Relaxed point defects in V3GaC2 (P63/mmc)

Each is one defect in a periodic cell, named by the atoms that it adds and removes. Nearby atoms may have rearranged, and its site needn't be the most stable one. Unless it was free, the lattice is the bulk crystal's, which may come from another functional.

One interstitial S atom (C36Ga18SV54), relaxed in r2SCAN with the lattice free:
109
Lattice="4.4052 7.63 0 4.4052 -7.63 0 0 0 -17.6566" pbc="T T T"
V 2.951 -5.066 -17.623
V 1.487 -2.531 -17.629
V 4.416 -2.531 -17.629
V 0.024 0.004 -17.623
V 2.951 0.005 -17.629
V 5.879 0.004 -17.623
V 1.484 2.554 -17.631
V 4.418 2.554 -17.631
V 2.951 5.095 -17.631
C 4.418 -4.228 -16.398
C 2.951 -1.686 -16.399
C 5.886 -1.685 -16.398
C 1.483 0.855 -16.398
C 4.42 0.855 -16.398
C 7.357 0.857 -16.399
C 2.951 3.401 -16.398
C 5.89 3.402 -16.398
C 4.422 5.945 -16.398
V 4.419 -5.925 -15.348
V 2.951 -3.381 -15.343
V 5.888 -3.382 -15.35
V 1.484 -0.839 -15.343
V 4.419 -0.839 -15.343
V 7.357 -0.837 -15.349
V 2.951 1.705 -15.35
V 5.889 1.705 -15.349
V 4.42 4.248 -15.35
Ga 2.951 -5.077 -13.248
Ga 1.482 -2.535 -13.248
Ga 4.421 -2.535 -13.248
Ga 0.014 0.01 -13.248
Ga 2.951 0.011 -13.248
Ga 5.888 0.01 -13.248
Ga 1.485 2.554 -13.248
Ga 4.418 2.554 -13.248
Ga 2.951 5.094 -13.248
V 2.951 -3.381 -11.153
V 1.484 -0.839 -11.153
V 4.419 -0.839 -11.153
V 4.419 -5.925 -11.148
V 5.888 -3.382 -11.146
V 7.357 -0.837 -11.148
V 2.951 1.705 -11.146
V 5.889 1.705 -11.148
V 4.42 4.248 -11.146
C 4.418 -4.228 -10.098
C 2.951 -1.686 -10.097
C 5.886 -1.685 -10.098
C 1.483 0.855 -10.098
C 4.42 0.855 -10.098
C 7.357 0.857 -10.097
C 2.951 3.401 -10.098
C 5.89 3.402 -10.098
C 4.422 5.945 -10.098
V 2.951 -5.066 -8.873
V 1.487 -2.531 -8.867
V 4.416 -2.531 -8.867
V 0.024 0.004 -8.873
V 2.951 0.005 -8.867
V 5.879 0.004 -8.873
V 1.484 2.554 -8.865
V 4.418 2.554 -8.865
V 2.951 5.095 -8.865
C 4.425 -5.922 -7.63
C 2.951 -3.372 -7.634
C 5.891 -3.383 -7.641
C 1.492 -0.843 -7.634
C 4.411 -0.843 -7.634
C 7.357 -0.845 -7.63
C 2.951 1.708 -7.641
C 5.883 1.708 -7.63
C 4.417 4.247 -7.641
V 4.434 -4.215 -6.593
V 5.883 -1.706 -6.593
V 1.503 0.863 -6.593
V 4.4 0.863 -6.593
V 7.357 0.857 -6.647
V 2.951 3.401 -6.569
V 5.874 3.415 -6.593
V 4.425 5.924 -6.593
V 2.951 -1.686 -6.543
Ga 2.951 -4.545 -4.42
Ga 4.516 -2.59 -4.42
Ga 0.475 -0.256 -4.42
Ga 5.428 -0.256 -4.42
Ga 2.951 0.121 -4.42
S 7.357 0.857 -4.42
Ga 1.492 2.558 -4.42
Ga 4.411 2.558 -4.42
Ga 5.792 5.04 -4.42
Ga 2.951 5.086 -4.42
V 2.951 -1.686 -2.297
V 2.951 3.401 -2.27
V 4.434 -4.215 -2.247
V 5.883 -1.706 -2.247
V 1.503 0.863 -2.247
V 4.4 0.863 -2.247
V 7.357 0.857 -2.192
V 5.874 3.415 -2.247
V 4.425 5.924 -2.247
C 4.425 -5.922 -1.209
C 2.951 -3.372 -1.206
C 5.891 -3.383 -1.199
C 1.492 -0.843 -1.206
C 4.411 -0.843 -1.206
C 7.357 -0.845 -1.209
C 2.951 1.708 -1.199
C 5.883 1.708 -1.209
C 4.417 4.247 -1.199
